Relaxed surfaces of CaB2C6 (Cmmm)

Miller indices refer to the conventional cell with roughly a = 5.2 Å, b = 9.0 Å, c = 4.4 Å. A slab's termination, or an adsorbate's site, needn't be the most stable one. Unless it was free, the lattice is the bulk crystal's, which may come from another functional.

A (110) slab (6 B, 18 C and 3 Ca atoms), relaxed in r2SCAN:
27
Lattice="4.4541 0 0 0 5.1897 0 0 0 27.0219" pbc="T T F"
C 0 4.466 7.361
C 0 3.211 7.506
B 0 0.493 8.287
C 0 2.058 8.275
Ca 2.227 3.853 8.712
C 0 0.039 9.825
B 0 2.499 9.802
C 0 3.911 10.471
C 0 1.216 10.627
C 0 3.882 11.941
C 0 1.197 12.04
C 0 5.096 12.715
B 0 2.572 12.752
Ca 2.227 1.232 13.511
C 0 2.558 14.307
B 0 5.082 14.269
C 0 1.267 14.982
C 0 3.772 15.081
C 0 1.248 16.395
C 0 3.743 16.551
C 0 2.425 17.197
B 0 5.155 17.22
Ca 2.227 3.801 18.31
C 0 0.406 18.747
B 0 1.971 18.734
C 0 4.443 19.515
C 0 3.188 19.661

A (011) slab (24 B, 72 C and 12 Ca atoms), relaxed in r2SCAN:
108
Lattice="10.0454 0 0 0 10.3271 0 0 0 26.3496" pbc="T T F"
B 3.502 10.224 7.908
C 3.791 1.287 8.222
C 3.005 7.649 8.238
C 3.795 8.833 8.214
C 3.001 2.471 8.252
B 2.848 5.06 8.389
C 3.664 3.708 8.507
C 3.667 6.411 8.495
C 5.175 1.238 8.761
C 5.099 3.728 8.848
C 5.103 6.391 8.838
Ca 0.872 6.829 8.798
C 5.179 8.88 8.753
Ca 0.881 3.297 8.854
B 5.896 10.223 9.04
C 5.78 2.49 9.089
B 5.851 5.059 9.065
C 5.786 7.628 9.076
B 7.204 2.478 9.703
C 7.246 5.059 9.743
B 7.211 7.64 9.688
C 7.263 10.223 9.745
C 7.899 1.141 10.068
C 7.883 3.814 10.084
C 7.892 6.305 10.067
C 7.907 8.977 10.053
Ca 3.625 10.216 10.562
C 9.18 1.139 10.737
C 9.193 8.979 10.713
C 9.159 3.811 10.779
Ca 3.842 5.073 10.76
C 9.173 6.307 10.753
B 9.858 2.471 11.141
C 9.812 5.059 11.088
B 9.879 7.647 11.105
C 9.818 10.223 11.066
C 1.182 2.479 11.831
B 1.145 5.059 11.776
C 1.19 7.639 11.819
B 1.13 10.222 11.786
C 1.827 1.228 12.158
C 1.823 3.723 12.175
C 1.823 6.395 12.176
C 1.828 8.89 12.158
Ca 7.527 2.444 12.418
Ca 7.6 7.674 12.412
C 3.12 1.231 12.82
C 3.124 8.888 12.811
C 3.094 3.721 12.881
C 3.097 6.395 12.875
C 3.762 2.477 13.147
C 3.782 7.64 13.106
B 3.832 10.222 13.167
B 3.785 5.059 13.276
B 5.208 7.639 13.652
B 5.161 2.476 13.761
C 5.211 5.059 13.822
C 5.231 10.222 13.781
C 5.9 8.977 14.046
C 5.874 1.141 14.109
C 5.869 3.811 14.117
C 5.896 6.303 14.052
Ca 1.394 5.025 14.516
Ca 1.466 10.255 14.51
C 7.166 1.143 14.771
C 7.165 3.809 14.77
C 7.17 6.304 14.752
C 7.17 8.976 14.753
B 7.863 2.476 15.142
C 7.804 5.06 15.108
C 7.811 10.22 15.097
B 7.848 7.64 15.152
B 9.16 5.052 15.823
C 9.226 7.64 15.84
B 9.181 10.227 15.787
C 9.221 2.476 15.862
C 9.88 8.887 16.149
C 9.859 1.232 16.191
C 9.846 3.72 16.215
C 9.865 6.392 16.175
Ca 5.151 7.626 16.168
Ca 5.369 2.482 16.366
C 1.11 8.885 16.844
C 1.095 1.23 16.86
C 1.087 3.722 16.875
C 1.101 6.394 16.86
C 1.73 2.476 17.183
B 1.782 5.059 17.24
C 1.747 7.639 17.185
B 1.79 10.22 17.225
C 3.213 10.208 17.84
B 3.097 2.476 17.888
C 3.207 5.07 17.852
B 3.142 7.639 17.863
Ca 8.121 5.869 18.13
C 3.89 6.308 18.09
C 3.894 8.97 18.08
Ca 8.112 9.402 18.074
C 3.818 1.133 18.167
C 3.814 3.818 18.175
C 5.326 6.287 18.433
C 5.329 8.99 18.421
B 6.145 7.638 18.539
C 5.202 1.084 18.706
C 5.198 3.866 18.715
C 5.988 5.05 18.691
C 5.992 10.227 18.676
B 5.491 2.474 19.02

A (112) slab (12 B, 36 C and 6 Ca atoms), relaxed in r2SCAN:
54
Lattice="5.1897 0 0 -0.0522 10.0047 0 0 0 26.3458" pbc="T T F"
C 4.502 5.746 7.839
B 0.473 4.698 7.914
C 3.256 5.394 7.874
C 2.063 4.772 8
C 0.082 3.261 8.468
B 2.584 3.301 8.488
Ca 4.03 8.181 8.483
C 1.281 2.53 8.777
C 3.982 2.668 8.75
C 1.279 1.232 9.343
C 3.964 1.301 9.323
B 2.628 0.555 9.638
C 0.015 0.619 9.662
Ca 1.127 4.746 10.412
C 2.584 9.221 10.435
B -0.002 9.289 10.477
C 1.328 8.604 10.817
C 3.841 8.62 10.884
C 1.326 7.359 11.548
C 3.834 7.36 11.577
B -0.023 6.7 11.947
C 2.584 6.717 11.895
Ca 3.832 0.982 12.03
C -0.009 5.314 12.647
B 2.605 5.333 12.592
C 1.256 4.643 12.936
C 3.935 4.633 12.893
C 3.933 3.289 13.41
C 1.255 3.299 13.453
C 0.009 2.618 13.699
B 2.585 2.599 13.754
Ca 1.358 6.95 14.316
B 0.023 1.232 14.399
C 2.605 1.215 14.451
C 1.356 0.572 14.769
C 3.864 0.573 14.798
C 1.296 9.316 15.462
C 3.809 9.332 15.529
Ca 4.063 3.186 15.934
B 5.14 8.648 15.869
C 2.553 8.715 15.911
C -0.015 7.313 16.683
B 2.562 7.377 16.707
C 1.226 6.631 17.023
C 3.911 6.699 17.003
C 1.207 5.264 17.596
C 3.909 5.402 17.569
B 2.605 4.631 17.858
C 5.108 4.671 17.878
Ca 1.108 9.756 17.862
C 3.127 3.16 18.346
B 4.717 3.234 18.432
C 0.687 2.186 18.507
C 1.933 2.538 18.472

A (111) slab (16 B, 48 C and 8 Ca atoms), relaxed in r2SCAN:
72
Lattice="5.1897 0 0 -0.0522 12.6337 0 0 0 27.6535" pbc="T T F"
C 3.335 2.151 7.545
C 4.584 2.1 7.689
Ca 4.018 12.162 7.893
C 0.555 1.692 8.341
B 2.109 1.662 8.336
C 4.47 9.512 8.259
C 3.225 9.201 8.409
B 0.433 8.567 8.691
C 2.04 8.636 8.74
C 2.561 0.857 9.633
B 2.541 7.38 9.631
B 0.106 0.915 9.661
C 0.04 7.348 9.657
Ca 3.871 3.155 10.112
C 3.947 6.852 10.078
C 3.882 0.502 10.19
C 1.242 6.739 10.16
C 1.377 0.414 10.3
C 3.925 5.699 11.018
C 1.243 5.645 11.062
Ca 1.197 9.387 11.063
C 3.841 12.211 11.32
C 1.336 12.155 11.384
C -0.015 5.109 11.513
B 2.591 5.086 11.55
B -0.034 11.685 11.915
C 2.615 11.704 11.881
B 0.02 3.997 12.621
C 2.617 3.984 12.665
C -0.022 10.592 12.995
B 2.617 10.611 12.964
C 3.871 3.507 13.237
C 1.366 3.551 13.244
C 3.934 9.982 13.403
C 1.254 10.051 13.456
Ca 3.906 6.082 13.69
Ca 1.336 0.128 13.964
C 3.936 8.793 14.198
C 1.256 8.862 14.251
C 1.371 2.704 14.417
C 3.876 2.659 14.41
B 2.573 8.233 14.689
C 0.022 8.252 14.658
B 0.032 2.213 15.033
C 2.625 2.226 14.988
B 0.034 7.159 15.739
C 2.574 7.14 15.772
C 0.067 1.101 16.14
B 2.651 1.124 16.104
C 1.349 6.633 16.333
C 3.854 6.689 16.269
C 1.317 0.511 16.635
C 3.999 0.565 16.592
Ca 3.993 9.457 16.59
C 3.864 5.796 17.354
Ca 1.371 3.056 17.541
C 1.36 5.708 17.464
C 3.948 12.105 17.494
C 1.243 11.992 17.575
B 5.136 5.295 17.992
C 2.681 5.353 18.02
C -0.04 11.496 17.997
B 2.648 11.464 18.022
C 3.149 10.208 18.914
B 4.756 10.277 18.963
C 1.964 9.643 19.244
B 3.133 4.548 19.318
C 4.687 4.518 19.313
C 0.72 9.332 19.395
Ca 1.171 6.682 19.761
C 0.658 4.11 19.965
C 1.907 4.059 20.108

A (132) slab (14 B, 42 C and 7 Ca atoms), relaxed in r2SCAN with the first 27 atoms held:
63
Lattice="6.839 0 0 0.0396 8.9586 0 0 0 26.0462" pbc="T T F"
C 1.95 0.702 10.894
C 1.902 3.745 10.946
Ca 5.366 6.703 10.92
C 1.988 8.223 10.89
C 1.904 5.183 10.95
B 0.925 1.464 11.776
C 0.942 3.016 11.768
C 0.962 5.904 11.762
B 0.978 7.456 11.754
C 6.754 0.697 12.64
Ca 3.377 2.217 12.61
C 6.838 3.737 12.58
C 6.84 5.175 12.584
C 6.792 8.218 12.636
B 5.828 2.971 13.444
C 5.812 1.418 13.452
B 5.815 5.937 13.466
C 5.831 7.489 13.458
C 4.851 0.689 14.274
C 4.803 3.732 14.326
C 4.805 5.17 14.33
Ca 1.427 6.69 14.3
C 4.889 8.21 14.27
C 3.842 3.003 15.148
C 3.862 5.891 15.142
B 3.879 7.444 15.133
B 3.826 1.451 15.156
C 5.769 0.507 7.826
C 6.19 8.264 7.775
C 6.076 3.813 8.041
C 6.095 5.134 7.992
Ca 1.212 6.613 8.196
B 4.851 1.524 8.426
B 4.958 7.447 8.436
C 4.963 3.03 8.503
C 5.002 5.923 8.493
C 3.826 0.701 9.239
Ca 0.524 2.114 9.195
C 3.962 3.765 9.23
C 3.972 5.191 9.235
C 3.877 8.227 9.223
C 2.903 1.436 10.064
B 2.918 2.985 10.058
B 2.933 5.951 10.099
C 2.93 7.499 10.067
Ca 6.441 2.079 15.823
C 2.837 0.686 16.048
C 2.899 3.726 15.966
C 2.902 5.173 15.962
C 2.877 8.21 16.032
B 1.875 5.93 16.834
C 1.927 7.478 16.829
C 1.942 1.425 16.897
B 1.907 2.976 16.877
C 0.686 5.181 17.548
C 0.726 3.728 17.582
C 0.958 8.229 17.608
C 0.974 0.676 17.697
Ca 4.446 4.525 18.053
B 6.866 7.208 18.103
C 6.433 2.982 18.2
C 6.411 5.888 18.168
B 0.105 1.687 18.345

A (152) slab (16 B, 48 C and 8 Ca atoms), relaxed in r2SCAN with the first 27 atoms held:
72
Lattice="6.839 0 0 0.9977 11.2023 0 0 0 25.8755" pbc="T T F"
C 6.925 2.995 11.121
C 3.939 8.56 11.078
C 1.988 5.123 11.564
C 5.972 10.759 11.608
C 5.917 0.622 11.82
B 3.013 6.263 11.809
Ca 7.401 7.367 12.019
C 1.047 2.909 12.217
B 4.949 8.47 12.229
C 1.99 3.974 12.429
C 5.974 9.61 12.473
C 6.878 0.536 12.916
C 4.023 6.173 12.96
B 1.064 1.676 13.16
C 4.965 7.238 13.172
Ca 5.451 2.78 13.37
B 3 3.884 13.58
C 6.935 9.525 13.568
C 4.025 5.024 13.824
C 1.038 10.59 13.781
C 2.073 1.586 14.311
C 5.926 7.152 14.267
C 3.016 2.651 14.523
B 6.951 8.292 14.512
Ca 4.5 9.396 14.722
C 4.985 4.938 14.92
B 2.048 10.5 14.932
C 6.671 7.801 7.712
B 0.902 8.628 8.009
Ca 4.459 7.989 8.234
C 3.395 2.734 8.273
B 2.433 0.041 8.424
C 3.085 1.329 8.487
C 5.421 5.746 8.635
C 6.564 6.608 8.565
Ca 3.017 4.964 8.832
C 2.029 8.89 8.912
C 4.606 3.043 9.022
C 3.022 9.933 9.121
B 5.603 4.336 9.259
C 4.062 0.799 9.528
B 0.929 6.48 9.573
C 4.945 1.876 9.78
C 2.014 7.621 9.755
C 3.978 9.717 10.225
C 6.826 4.17 10.297
B 5.044 10.783 10.416
C 0.963 5.232 10.508
Ca 1.661 0.865 10.771
C 2.991 7.497 10.846
B 5.951 1.823 10.882
C 5.93 5.993 15.102
C 2.029 0.456 15.201
C 1.163 8.1 15.648
C 4.035 2.577 15.657
B 5.114 3.762 15.85
C 2.114 9.179 15.83
Ca 2.471 4.574 16.207
B 6.905 5.69 16.237
C 2.924 0.422 16.296
C 1.154 6.823 16.45
C 3.916 1.451 16.504
C 6.463 4.16 16.717
C 3.238 9.135 16.942
B 4.227 10.356 17.184
C 2.33 6.828 17.323
C 6.461 2.992 17.401
B 4.966 0.937 17.535
C 3.021 7.875 17.455
C 5.672 10.603 17.647
Ca 1.256 10.711 17.739
C 6.207 1.801 17.819

A (152) slab (32 B, 96 C and 16 Ca atoms), relaxed in r2SCAN:
144
Lattice="11.2467 0 0 -1.2133 13.6242 0 0 0 25.8318" pbc="T T F"
B 10.361 4.179 7.542
C 0.22 3.45 7.838
B 10.105 11.466 7.95
Ca 9.223 1.514 8.087
C 5.03 8.64 8.156
C 0.114 10.905 8.164
C 6.668 1.056 8.35
C 5.582 1.688 8.389
C 8.153 5.344 8.436
C 5.762 7.643 8.355
C 9.208 4.467 8.469
Ca 4.792 4.126 8.567
Ca 4.286 10.959 8.628
C 8.839 11.687 8.719
C 7.866 12.714 8.685
C 3.03 2.594 8.846
B 3.646 8.337 8.884
C 2.513 9.318 8.919
B 4.179 1.643 8.963
C 0.54 2.756 9.02
C 0.105 9.855 9.144
B 5.966 6.431 9.189
C 7.103 5.406 9.325
B 5.466 13.427 9.292
C 1.816 2.222 9.411
C 1.256 9.071 9.426
C 6.676 12.48 9.462
C 9.336 3.608 9.722
C 8.822 10.593 9.726
Ca 0.327 5.271 9.791
C 3.55 7.116 9.84
B 10.023 9.626 9.934
C 4.212 0.436 9.956
B 10.589 2.735 10.02
C 4.681 6.268 10.061
C 4.135 13.21 10.11
Ca -0.235 12.224 10.281
C 7.067 4.389 10.402
B 1.13 7.827 10.366
C 6.547 11.35 10.384
B 1.797 1.179 10.558
C 8.214 3.563 10.603
C 2.347 6.911 10.6
C 7.666 10.466 10.553
C 3.042 0.292 10.791
C 9.984 8.54 11.032
C 4.654 5.248 11.11
C 4.079 12.129 11.098
C 10.626 1.811 11.236
C -0.139 7.657 11.226
B 5.851 4.298 11.341
B 5.275 11.154 11.26
C 0.556 1.012 11.469
B 7.623 9.38 11.644
C 2.334 5.929 11.682
Ca 6.788 6.79 11.655
B 8.234 2.575 11.792
C 1.815 12.906 11.836
C 8.852 8.457 11.903
Ca 6.149 13.604 11.868
C 3.519 5.166 11.978
C 2.93 12.007 11.962
C 9.482 1.701 12.086
C -0.129 6.707 12.331
C 5.261 10.117 12.392
C 0.565 0.059 12.567
C 5.907 3.371 12.57
B 1.101 5.8 12.599
C 6.416 9.282 12.604
C 7.042 2.518 12.776
Ca 2.001 8.36 12.798
B 0.581 12.766 12.785
Ca 2.684 1.71 13.034
B 2.891 10.928 13.047
C 8.89 7.552 13.056
C 9.516 0.787 13.228
B 3.584 4.27 13.233
C 10.025 6.699 13.262
C 4.12 10.011 13.264
C 9.457 13.577 13.44
C 4.814 3.363 13.501
C 6.45 8.369 13.745
C 7.08 1.613 13.928
C 1.166 4.904 13.854
C 0.542 11.687 13.87
B 7.698 7.495 14.039
Ca 8.57 10.09 13.964
C 1.657 10.788 13.996
B 8.309 0.69 14.187
Ca 9.144 3.28 14.177
C 2.351 4.141 14.15
C 4.129 9.058 14.363
B 10.081 5.772 14.491
C 4.825 2.413 14.606
C 5.306 8.259 14.596
B 9.444 12.54 14.572
C 0.032 4.822 14.722
C -0.607 11.565 14.734
C 5.948 1.53 14.8
C 1.643 9.778 15.041
C 2.339 3.159 15.232
C 7.718 6.507 15.228
B 2.888 8.891 15.273
C 7.053 13.228 15.279
C 8.865 5.681 15.43
C 8.172 12.344 15.448
B 3.555 2.243 15.466
Ca 3.707 11.47 15.551
C -0.663 10.484 15.721
C 0.004 3.802 15.771
B 5.343 7.335 15.812
B 5.909 0.443 15.898
C 0.473 9.634 15.876
C 1.135 2.954 15.992
Ca 4.359 4.799 16.041
C 6.596 6.462 16.11
C 5.896 13.101 16.105
C 3.429 0.999 16.406
C 2.869 7.848 16.42
C 8.043 11.214 16.37
C 8.829 4.664 16.507
B 9.253 10.267 16.54
B 9.966 3.639 16.643
C 4.58 0.215 16.688
C 4.146 7.314 16.812
C 2.172 0.751 16.912
B 1.039 1.733 16.948
B 0.506 8.427 16.868
C 1.655 7.476 16.986
C 6.853 10.98 17.147
C 5.879 12.007 17.113
Ca -0.814 12.735 17.204
Ca -0.107 5.943 17.264
C 7.779 4.725 17.396
C 6.724 5.602 17.363
C 10.35 8.382 17.443
C 10.17 2.427 17.477
C 9.264 9.014 17.482
C 10.902 1.43 17.676
Ca 6.709 8.556 17.745
C 3.358 12.789 17.667
B 4.613 12.228 17.882
C 4.466 6.62 17.994
B 5.571 5.891 18.29

A (021) slab (8 B, 24 C and 4 Ca atoms), relaxed in r2SCAN:
36
Lattice="5.1635 0 0 2.5818 6.333 0 0 0 26.6587" pbc="T T F"
C 1.282 0.364 7.941
C 3.882 0.364 7.941
C 5.164 0.63 8.142
B 2.582 1.003 8.212
Ca 5.164 4.705 8.456
B 5.164 2.05 9.181
C 2.582 2.206 9.167
C 1.33 2.67 9.645
C 3.834 2.67 9.645
C 3.838 3.751 10.647
C 6.489 3.751 10.647
C 2.582 4.256 11.132
B 5.164 4.323 11.191
Ca 5.164 1.701 11.829
B 2.582 5.349 12.221
C 5.164 5.4 12.288
C 3.916 5.895 12.798
C 6.411 5.895 12.798
C 1.334 0.573 13.86
C 3.83 0.573 13.86
C 2.582 1.068 14.37
B 5.164 1.119 14.438
Ca 2.582 4.768 14.829
B 2.582 2.145 15.467
C 5.164 2.212 15.527
C 1.256 2.717 16.012
C 3.907 2.717 16.012
C 3.912 3.798 17.014
C 6.415 3.798 17.014
C 5.164 4.263 17.492
B 2.582 4.419 17.477
Ca 2.582 1.764 18.203
B 5.164 5.466 18.447
C 2.582 5.838 18.516
C 3.864 6.104 18.718
C 6.464 6.104 18.718

A (152) slab (16 B, 48 C and 8 Ca atoms), relaxed in r2SCAN with the first 27 atoms held:
72
Lattice="6.839 0 0 0.9977 11.2023 0 0 0 25.6336" pbc="T T F"
C 1.988 5.123 11.11
C 5.972 10.759 11.154
C 5.917 0.622 11.366
B 3.013 6.263 11.354
Ca 7.401 7.367 11.564
C 1.047 2.909 11.763
B 4.949 8.47 11.774
C 1.99 3.974 11.975
C 5.974 9.61 12.019
C 6.878 0.536 12.462
C 4.023 6.173 12.505
B 1.064 1.676 12.706
C 4.965 7.238 12.718
Ca 5.451 2.78 12.916
B 3 3.884 13.126
C 6.935 9.525 13.114
C 1.038 10.59 13.326
C 4.025 5.024 13.37
C 5.926 7.152 13.813
C 2.073 1.586 13.857
C 3.016 2.651 14.069
B 6.951 8.292 14.057
Ca 4.5 9.396 14.267
C 4.985 4.938 14.466
B 2.048 10.5 14.477
C 2.075 0.437 14.722
C 5.928 6.003 14.678
B 3.195 10.922 7.739
C 3.165 0.657 7.937
Ca 6.21 9.325 8.195
C 6.432 6.754 8.329
C 5.707 5.725 8.401
Ca 3.181 5.232 8.693
C 1.785 8.891 8.659
C 2.891 9.771 8.683
C 4.521 3.291 8.84
B 5.602 4.324 8.948
C 4.04 0.846 9.013
B 0.881 6.567 9.206
C 4.789 2.03 9.364
C 1.924 7.686 9.416
C 3.944 9.693 9.741
C 6.843 4.204 9.895
Ca 1.598 0.921 10.039
B 4.987 10.824 9.987
C 0.962 5.248 10.058
B 5.886 1.866 10.448
C 2.983 7.504 10.419
C 3.927 8.564 10.626
C 6.894 3.011 10.698
C 4.004 2.546 15.134
C 1.12 8.205 15.228
B 5.032 3.674 15.348
C 2.036 9.28 15.428
Ca 2.636 4.8 15.723
C 3.078 0.329 15.778
B 6.945 5.9 15.825
C 4.041 1.372 15.964
C 1.083 7.066 16.074
C 6.181 3.506 16.383
C 3.014 9.178 16.541
C 7.037 4.599 16.675
B 4.098 10.259 16.699
B 5.203 1.211 16.978
C 6.269 2.262 16.957
C 1.975 7.063 17.295
Ca 0.894 0.421 17.351
C 2.846 8.105 17.39
C 5.306 10.38 17.555
C 1.17 4.53 17.739
C 6.354 11.037 17.754
B 1.669 5.797 18.03
